Relaxed surfaces of PdSi8Cu16Cd7Te8S24 (Cm)

Miller indices refer to the conventional cell with roughly a = 16.0 Å, b = 15.8 Å, c = 13.0 Å, beta = 125.3°. A slab's termination, or an adsorbate's site, needn't be the most stable one. Unless it was free, the lattice is the bulk crystal's, which may come from another functional.

A (111) slab (14 Cd, 32 Cu, 2 Pd, 48 S, 16 Si and 16 Te atoms), relaxed in r2SCAN with the first 48 atoms held:
128
Lattice="11.2397 0 0 -5.4526 19.6836 0 0 0 26.4007" pbc="T T F"
Si 4.357 17.54 11.145
Si 1.485 7.653 11.192
Si 7.077 7.659 11.179
Si -1.226 17.448 11.18
S 0.272 5.919 11.638
S 5.905 5.903 11.622
S -2.454 15.725 11.622
S 3.145 15.795 11.567
Cu 4.507 13.971 11.737
Cu 1.641 4.054 11.766
Cu -1.02 13.884 11.759
Cu 7.342 4.079 11.865
Te 5.553 2.233 12.149
Te -0.08 2.201 12.185
Te -2.792 12.043 12.168
Te 2.795 12.083 12.155
Cd 1.569 0.004 12.58
Cd 7.155 0.025 12.628
Cd -1.19 9.832 12.629
Cd 4.429 9.888 12.575
S 8.309 7.942 12.926
S 2.748 7.954 12.942
S -0.02 17.789 12.941
S 5.588 17.787 12.905
Cu -4.184 16 13.149
Cu 1.467 15.992 13.108
Cu -1.515 6.1 13.157
Cu 4.243 6.209 13.244
S 2.974 4.299 13.626
S 5.862 14.086 13.631
S 0.248 14.113 13.677
S 8.524 4.274 13.804
Si 4.132 2.573 14.16
Si 9.73 2.594 14.208
Si 1.417 12.394 14.212
Si 7.038 12.362 14.202
S 2.983 0.802 14.63
S 8.588 0.794 14.639
S 0.249 10.629 14.642
S 5.85 10.584 14.624
Cu 7.167 8.689 14.83
Cu 1.637 8.775 14.803
Cu -1.086 18.628 14.829
Cu 4.522 18.626 14.785
Te -0.124 6.95 15.165
Te -2.841 16.787 15.193
Te 2.785 16.773 15.192
Te 5.676 6.662 15.32
S 3.395 14.481 7.267
S -2.765 14.128 7.593
S 5.858 4.52 7.673
S 0.35 4.653 7.755
S -2.572 10.718 8.191
Cu -1.285 15.549 8.176
S 5.847 1.078 8.26
S 0.281 1.211 8.449
S 3.061 11.214 8.548
Si 6.645 2.949 8.668
Si 1.13 3.068 8.733
Si -1.921 12.586 8.755
Si 3.862 13.156 8.76
Te 5.53 17.273 8.939
Te 8.209 7.259 8.973
Te 2.69 7.468 8.994
Te 0.395 16.887 9.268
Cu 1.465 19.177 9.32
Cu -1.467 9.194 9.402
Pd 2.569 15.029 9.402
Cu -4.153 19.185 9.439
Cd 4.404 5.409 9.547
Cu 4.134 9.508 9.469
Cd -1.256 5.295 9.602
Cd -4.064 15.201 9.613
S -0.185 13.017 9.8
S 2.842 3.223 9.933
S 8.315 3.159 9.929
S 5.69 13.086 9.922
Cu 4.405 1.429 10.003
Cu 7.347 11.337 9.952
Cu 9.902 1.473 10.068
Cu 1.383 11.36 10.092
S -2.296 19.238 10.606
S 0.31 9.408 10.686
S 6.01 9.48 10.651
S 3.215 19.309 10.664
Cd 1.497 4.723 15.675
Cd 4.421 14.581 15.729
Cd -1.192 14.589 15.764
S -0.184 2.788 15.918
S 5.308 2.842 15.936
S -2.957 12.652 15.933
S 2.667 12.655 15.948
Cu 6.954 1.185 16.259
Cu -1.206 11.038 16.438
Cu 1.536 1.121 16.459
Pd 6.939 4.456 16.514
Cu 4.428 10.998 16.451
S 3.074 9.05 16.581
S 8.616 9.129 16.61
S 0.239 18.943 16.632
S 5.875 18.947 16.632
Si 4.15 7.28 17.23
Si -1.516 7.384 17.196
Si -4.32 17.115 17.226
Cu 9.498 3.532 17.282
Cu 6.697 13.431 17.318
Si 1.466 17.263 17.292
Cu 3.704 3.335 17.379
Cu 1.047 13.298 17.352
S 2.988 5.498 17.709
S 5.754 15.418 17.738
Cd 9.116 0.056 17.793
S 8.659 5.59 17.777
S 0.367 15.433 17.766
Cd 1.058 9.726 17.996
Cd 6.617 9.676 18.08
Cd -1.778 19.484 18.089
Cu 1.221 6.445 18.433
Cu 6.771 6.366 18.418
Cu -1.471 16.28 18.436
Te 7.638 2.389 18.463
Te -0.408 11.852 18.747
Te 5.259 11.895 18.706
Te 2.23 1.962 18.803
S 2.619 17.749 18.926
S -0.387 7.732 18.975
S 5.2 7.684 19.039
S -3.154 17.466 18.994

A (110) slab (14 Cd, 32 Cu, 2 Pd, 48 S, 16 Si and 16 Te atoms), relaxed in r2SCAN with the first 76 atoms held:
128
Lattice="11.2397 0 0 -5.3795 11.8734 0 0 0 34.4517" pbc="T T F"
S 2.821 3.077 11.502
S 8.382 3.075 11.483
S 5.7 9.022 11.485
S 0.06 9.093 11.479
Cd -1.117 4.852 12.192
Cd 4.502 4.928 12.173
Cd -3.818 10.815 12.199
Pd 1.718 10.364 12.53
Te 5.75 0.753 12.89
Te -0.051 1.08 12.903
Te -2.719 6.989 12.922
Te 2.869 7.03 12.931
Cu 7.24 2.747 13.501
Cu 1.71 2.835 13.523
Cu -0.947 8.781 13.509
Cu 4.58 8.867 13.534
S 0.322 4.511 14.329
S 5.924 4.482 14.291
S -2.381 10.435 14.329
S 3.218 10.524 14.318
Si 4.226 0.27 14.828
Si 9.809 0.366 14.844
Si 7.111 6.226 14.835
Si 1.49 6.249 14.859
S 3.088 2.061 15.192
S 8.636 2.116 15.25
S 5.936 8.001 15.223
S 0.322 8.001 15.275
Cu 1.54 9.907 15.744
Cu -1.405 4.001 15.802
Cu 4.221 3.972 15.78
Cu -4.111 9.893 15.783
S 2.737 5.606 16.5
S 8.324 5.606 16.515
S 0.053 11.538 16.517
S 5.662 11.555 16.485
Cd 1.569 1.482 17.174
Cd 7.155 1.475 17.226
Cd -1.166 7.382 17.242
Cd 4.483 7.39 17.225
Te 5.553 3.619 17.94
Te -2.768 9.528 17.943
Te 2.858 9.516 17.935
Te -0.08 3.574 17.954
Cu 1.641 5.381 18.539
Cu 4.595 11.317 18.53
Cu 7.342 5.352 18.637
Cu -1.013 11.297 18.568
S 2.983 1.123 19.345
S 8.588 1.112 19.348
S 5.905 7.045 19.358
S 0.272 7.05 19.379
Si 4.132 2.886 19.843
Si 9.73 2.88 19.895
Si 1.485 8.77 19.88
Si 7.077 8.782 19.872
S 2.974 4.643 20.264
S 0.332 10.555 20.289
S 5.929 10.565 20.25
S 8.524 4.531 20.404
Cu 1.257 0.586 20.796
Cu 6.821 0.664 20.815
Cu -1.515 6.432 20.778
Cu 4.243 6.481 20.909
S -0.233 2.208 21.521
S 5.366 2.279 21.515
S -2.931 8.134 21.519
S 2.748 8.136 21.539
Cd 1.488 4 22.235
Cd -1.19 9.911 22.228
Cd 4.429 9.987 22.21
Pd 7.025 3.55 22.567
Te 5.676 5.812 22.926
Te -0.124 6.139 22.94
Te 2.588 0.175 22.959
Te 8.175 0.216 22.967
Te 8.534 4.023 7.733
Te 2.596 4.737 7.68
Te 0.243 10.016 7.724
Te 5.457 10.679 7.719
Cd 1.238 7.339 7.938
Cd 9.379 1.291 8.065
Cu -1.421 5.873 9.002
Cu 1.33 0.02 9.088
Cu 4.308 5.93 9.082
Cu 1.513 11.826 9.122
S 5.832 1.944 9.2
S -2.437 7.874 9.21
S 0.395 2.053 9.387
S 3.351 7.957 9.392
Si -1.191 9.52 9.737
Si 7.123 3.539 9.766
Si 1.573 3.779 9.827
Si 4.418 9.766 9.871
S 6.088 5.399 10.224
S -2.26 11.348 10.217
S 0.387 5.542 10.329
S 3.185 11.372 10.54
Cu 7.196 7.383 10.736
Cu 4.323 1.412 10.843
Cu 9.818 1.412 10.785
Cu 1.541 7.52 10.805
Cu 4.43 1.857 23.628
Cu 10.048 1.992 23.584
Cu 7.232 7.74 23.646
Cu 1.746 7.822 23.646
S 8.559 3.665 24.31
S 5.908 9.557 24.272
S 2.96 3.64 24.36
S 0.239 9.47 24.382
Si -1.628 5.477 24.901
Si 1.314 11.266 24.892
Si 4.373 5.222 24.978
Si -4.106 11.257 24.971
S 3.356 7.202 25.292
S 0.097 1.234 25.389
Cu 6.699 2.999 25.39
Cu 1.042 3.304 25.445
Cu -1.746 9.14 25.441
S 5.547 1.09 25.474
S -2.753 7.138 25.468
Cu 4.046 9.388 25.461
Cd 8.814 1.23 25.949
Cd 1.256 6.217 25.876
S -0.45 4.67 26.546
S -2.931 10.703 26.538
S 2.636 10.748 26.506
S 5.49 4.602 26.556

A (221) slab (21 Cd, 48 Cu, 3 Pd, 72 S, 24 Si and 24 Te atoms), relaxed in r2SCAN with the first 64 atoms held:
192
Lattice="11.2397 0 0 0.4076 30.5044 0 0 0 24.8349" pbc="T T F"
Cu 4.456 13.719 11.108
Cu 10.082 13.685 11.097
Cu 10.205 28.864 11.101
S 8.382 0.211 11.24
S 8.948 11.686 11.17
S 3.256 11.757 11.207
S 8.598 15.464 11.24
S 3.455 27.006 11.204
Cu 4.723 28.954 11.209
S 2.821 0.219 11.259
Cd 10.122 2.123 11.325
Cd 4.502 2.188 11.283
Te 2.869 4.423 11.307
Te 8.521 4.381 11.312
Cu 10.293 6.266 11.277
Cu 4.58 6.356 11.272
S 2.945 15.47 11.253
Cd 10.344 17.387 11.337
Te 3.092 19.643 11.312
Te 8.719 19.629 11.308
Cu 4.848 21.519 11.32
Cu 10.456 21.525 11.277
Si 10.087 9.875 11.416
Si 4.43 9.972 11.4
Cd 4.694 17.386 11.356
Si 4.612 25.208 11.385
Si 10.21 25.219 11.436
S 9.005 26.946 11.373
S 8.859 8.098 11.507
S 3.218 8.178 11.467
S 3.464 23.379 11.494
S 9.069 23.37 11.501
Cu 1.54 8.065 13.017
Cu 1.738 23.35 13.042
Cu 7.301 23.43 13.033
Cu 7.129 8.065 13.059
S 0.549 21.381 13.149
Cu 1.71 0.655 13.246
S 0.322 6.111 13.201
S 5.936 6.093 13.152
S 5.662 9.864 13.174
S 11.293 9.859 13.21
Cd 7.429 11.792 13.232
Cu 7.502 15.923 13.239
S 6.192 21.384 13.189
S 11.487 25.12 13.193
S 5.847 25.185 13.164
Te 11.596 29.299 13.238
Cu 7.24 0.566 13.255
Cd 1.776 11.803 13.284
Te 5.78 14.024 13.281
Te 11.413 14.062 13.253
Cu 1.963 15.928 13.341
Cd 1.969 27.047 13.277
Te 6.157 28.986 13.333
S 5.924 2.464 13.429
Si 1.49 4.319 13.385
Si 7.111 4.29 13.369
Si 1.697 19.573 13.378
Si 7.345 19.564 13.39
S 0.322 2.504 13.456
S 0.525 17.764 13.465
S 6.132 17.776 13.483
Pd 7.505 26.731 13.738
S 3.208 7.626 6.88
S 3.1 26.792 7.144
Te 8.395 0.362 7.225
S 2.911 11.496 7.164
Te 2.976 15.626 7.227
Te 8.601 15.582 7.217
S 3.433 22.824 7.247
S 9.039 22.805 7.231
S 8.67 26.751 7.226
Te 2.814 0.458 7.25
S 8.792 7.531 7.288
S 8.719 11.326 7.272
S 8.843 4.084 7.355
S 3.437 19.378 7.423
S 9.029 19.354 7.418
S 3.147 4.263 7.541
Cu 3.988 24.897 7.735
Cu 3.732 9.577 7.844
Cu 9.603 24.861 7.769
Cu 9.698 9.478 7.92
Cd 4.336 13.297 7.925
Cd 10.023 13.268 7.875
Cd 10.153 28.54 7.944
Cd 4.568 28.596 7.857
Cu 10.038 17.473 8.043
Si 4.325 21.13 8.037
Si 9.921 21.108 8.023
Cu 9.859 2.233 8.06
Cu 4.2 2.401 8.105
Si 9.701 5.824 8.059
Cu 4.427 17.495 8.071
Si 3.903 6.125 8.168
Cu 7.294 4.108 9.048
Cu 1.515 4.093 9.127
Cu 1.848 19.274 9.1
Cu 7.452 19.288 9.101
Pd 2.55 7.716 9.235
Cu 2.004 11.771 9.195
Cu 7.721 11.863 9.2
Cu 2.275 27.148 9.202
S 0.412 2.108 9.342
S 6.053 2.164 9.295
S 0.124 5.918 9.271
S 5.741 5.867 9.276
Te 5.771 10.094 9.296
S 0.604 17.357 9.301
S 6.231 17.36 9.33
S 0.354 21.079 9.281
S 5.987 21.109 9.306
Te 0.339 25.326 9.329
Te 5.969 25.362 9.295
Cu 7.969 27.144 9.341
Si 1.584 0.29 9.424
Si 7.174 0.312 9.411
Cd 7.353 7.865 9.396
Te 0.423 9.711 9.433
Si 1.76 15.524 9.414
Si 7.394 15.53 9.415
Cd 2.002 23.19 9.37
Cd 7.644 23.226 9.375
S 0.615 13.695 9.564
S 6.241 13.706 9.561
S 0.816 28.983 9.577
S 6.417 28.998 9.566
S 3.141 0.511 15.059
S 8.7 0.585 15.136
S 8.873 15.833 15.096
S 2.929 19.433 15.121
S 2.665 4.197 15.185
S 8.267 4.173 15.172
Te 8.574 8.41 15.197
Te 2.94 8.484 15.159
S 3.34 15.91 15.177
S 8.558 19.447 15.179
Cd 10.212 21.352 15.191
Te 3.203 23.637 15.185
Te 8.723 23.776 15.181
Cu 10.503 25.711 15.23
Cu 4.487 2.475 15.303
Cu 10.108 2.491 15.309
Cd 10.071 5.945 15.312
Cd 4.424 6.008 15.253
Cu 4.709 10.394 15.287
Si 9.972 13.991 15.331
Cd 4.708 21.206 15.311
Si 4.614 29.154 15.348
Si 10.223 29.252 15.325
Cu 10.429 10.257 15.387
S 8.884 12.099 15.354
S 3.214 12.225 15.434
Si 4.418 14.042 15.386
Cu 4.725 17.786 15.361
Cu 10.316 17.778 15.363
Cu 5.069 25.554 15.361
S 3.442 27.314 15.407
S 9.034 27.455 15.381
Pd 1.44 15.335 16.397
Cu 7.009 27.388 16.351
Cu 6.943 12.124 16.453
Cu 1.443 27.242 16.453
Cd 1.074 0.855 16.562
Cd 6.64 0.864 16.626
Si 0.955 8.619 16.583
Cu 1.303 12.443 16.571
Cu 6.636 4.727 16.652
Cu 1.059 4.827 16.683
Si 6.657 8.496 16.689
Cd 6.89 16.157 16.67
Cu 1.261 19.664 16.65
Cu 6.935 20.005 16.666
Si 1.288 23.541 16.675
Si 6.769 23.802 16.653
S 11.491 29.105 17.013
S 5.689 13.912 17.069
S 5.795 29.153 17.093
S 11.03 13.971 17.186
S 0.432 25.355 17.19
S 5.879 10.319 17.252
S 0.35 10.459 17.318
S 0.483 21.71 17.297
S 5.849 6.713 17.365
S 0.244 6.817 17.362
S 6.109 21.976 17.394
S 6.094 25.595 17.399
Te 0.383 17.511 17.503
Te 5.285 2.921 17.711
Te 11 2.941 17.681
Te 5.569 18.234 17.755

A (221) slab (21 Cd, 48 Cu, 3 Pd, 72 S, 24 Si and 24 Te atoms), relaxed in r2SCAN with the first 64 atoms held:
192
Lattice="11.2397 0 0 0.4076 30.5044 0 0 0 24.8349" pbc="T T F"
Cu 4.456 13.719 11.108
Cu 10.082 13.685 11.097
Cu 10.205 28.864 11.101
S 8.382 0.211 11.24
S 8.948 11.686 11.17
S 3.256 11.757 11.207
S 8.598 15.464 11.24
S 3.455 27.006 11.204
Cu 4.723 28.954 11.209
S 2.821 0.219 11.259
Cd 10.122 2.123 11.325
Cd 4.502 2.188 11.283
Te 2.869 4.423 11.307
Te 8.521 4.381 11.312
Cu 10.293 6.266 11.277
Cu 4.58 6.356 11.272
S 2.945 15.47 11.253
Cd 10.344 17.387 11.337
Te 3.092 19.643 11.312
Te 8.719 19.629 11.308
Cu 4.848 21.519 11.32
Cu 10.456 21.525 11.277
Si 10.087 9.875 11.416
Si 4.43 9.972 11.4
Cd 4.694 17.386 11.356
Si 4.612 25.208 11.385
Si 10.21 25.219 11.436
S 9.005 26.946 11.373
S 8.859 8.098 11.507
S 3.218 8.178 11.467
S 3.464 23.379 11.494
S 9.069 23.37 11.501
Cu 1.54 8.065 13.017
Cu 1.738 23.35 13.042
Cu 7.301 23.43 13.033
Cu 7.129 8.065 13.059
S 0.549 21.381 13.149
Cu 1.71 0.655 13.246
S 0.322 6.111 13.201
S 5.936 6.093 13.152
S 5.662 9.864 13.174
S 11.293 9.859 13.21
Cd 7.429 11.792 13.232
Cu 7.502 15.923 13.239
S 6.192 21.384 13.189
S 11.487 25.12 13.193
S 5.847 25.185 13.164
Te 11.596 29.299 13.238
Cu 7.24 0.566 13.255
Cd 1.776 11.803 13.284
Te 5.78 14.024 13.281
Te 11.413 14.062 13.253
Cu 1.963 15.928 13.341
Cd 1.969 27.047 13.277
Te 6.157 28.986 13.333
S 5.924 2.464 13.429
Si 1.49 4.319 13.385
Si 7.111 4.29 13.369
Si 1.697 19.573 13.378
Si 7.345 19.564 13.39
S 0.322 2.504 13.456
S 0.525 17.764 13.465
S 6.132 17.776 13.483
Pd 7.505 26.731 13.738
S 3.236 7.647 6.88
S 3.11 26.799 7.15
Te 8.399 0.383 7.226
Te 2.818 0.467 7.249
S 8.689 11.379 7.243
S 2.891 11.555 7.164
Te 2.979 15.632 7.226
Te 8.595 15.599 7.217
S 3.431 22.828 7.248
S 9.04 22.812 7.236
S 8.683 26.761 7.226
S 8.856 7.552 7.294
S 8.859 4.121 7.425
S 3.437 19.382 7.421
S 9.03 19.362 7.417
S 3.162 4.292 7.556
Cu 3.99 24.899 7.733
Cu 3.664 9.615 7.814
Cu 9.608 24.869 7.768
Cu 9.668 9.542 7.887
Cd 4.366 13.309 7.919
Cd 10.024 13.286 7.869
Cd 4.576 28.61 7.854
Cd 10.157 28.562 7.936
Cu 10.039 17.483 8.046
Si 4.324 21.134 8.036
Si 9.922 21.114 8.025
Cu 9.864 2.248 8.07
Cu 4.197 2.417 8.104
Si 9.755 5.859 8.09
Cu 4.427 17.501 8.073
Si 3.897 6.163 8.208
Cu 1.524 4.08 9.118
Cu 7.243 4.121 9.067
Cu 1.85 19.277 9.098
Cu 7.454 19.293 9.1
Pd 2.475 7.712 9.221
Cu 1.981 11.789 9.202
Cu 7.717 11.847 9.204
Cu 2.278 27.153 9.204
S 0.417 2.107 9.347
S 6.048 2.164 9.296
S 0.184 5.946 9.3
S 5.755 5.91 9.285
Te 5.746 10.103 9.273
S 0.605 17.36 9.302
S 6.231 17.367 9.333
S 0.355 21.081 9.282
S 5.985 21.112 9.306
Te 0.342 25.332 9.329
Te 5.971 25.367 9.293
Cu 7.98 27.142 9.339
Si 1.591 0.292 9.424
Si 7.174 0.317 9.412
Cd 7.376 7.908 9.376
Te 0.405 9.732 9.427
Si 1.763 15.527 9.412
Si 7.393 15.537 9.416
Cd 2 23.191 9.374
Cd 7.639 23.226 9.379
S 0.609 13.701 9.566
S 6.245 13.713 9.57
S 0.819 28.987 9.575
S 6.422 29 9.563
S 3.139 0.51 15.06
S 8.702 0.579 15.136
S 8.872 15.835 15.098
S 2.932 19.435 15.12
S 2.668 4.198 15.184
S 8.269 4.172 15.173
Cd 4.424 6.013 15.249
Te 8.571 8.416 15.195
Te 2.938 8.484 15.163
S 3.34 15.909 15.177
S 8.56 19.446 15.178
Cd 10.205 21.359 15.188
Te 3.197 23.648 15.186
Te 8.724 23.782 15.179
Cu 10.519 25.706 15.238
Cu 4.486 2.468 15.303
Cu 10.104 2.486 15.309
Cd 10.066 5.953 15.308
Cu 4.713 10.39 15.291
Si 9.972 13.991 15.331
Cd 4.701 21.221 15.304
Si 4.616 29.153 15.345
Si 10.225 29.245 15.331
Cu 10.427 10.264 15.379
S 8.881 12.104 15.356
S 3.215 12.222 15.435
Si 4.419 14.039 15.386
Cu 4.724 17.782 15.361
Cu 10.316 17.772 15.363
Cu 5.08 25.56 15.357
S 3.442 27.314 15.405
S 9.043 27.448 15.39
Cu 7.013 27.384 16.349
Pd 1.443 15.333 16.398
Cu 6.941 12.124 16.456
Cu 1.446 27.237 16.459
Cd 1.077 0.855 16.568
Cd 6.64 0.857 16.624
Si 0.964 8.618 16.593
Cu 1.302 12.438 16.569
Cu 1.261 19.667 16.644
Si 6.768 23.802 16.649
Cu 6.64 4.731 16.651
Cu 1.063 4.833 16.678
Si 6.655 8.495 16.69
Cd 6.889 16.153 16.673
Cu 6.935 20.006 16.661
Si 1.283 23.54 16.676
S 11.501 29.107 17.015
S 5.687 13.912 17.072
S 5.796 29.149 17.091
S 11.032 13.97 17.185
S 0.434 25.353 17.204
S 5.88 10.318 17.258
S 0.343 10.457 17.315
S 0.477 21.708 17.297
S 5.847 6.712 17.367
S 0.24 6.817 17.364
S 6.105 21.974 17.388
S 6.093 25.593 17.399
Te 0.391 17.509 17.499
Te 5.289 2.921 17.706
Te 11.003 2.945 17.676
Te 5.569 18.234 17.753
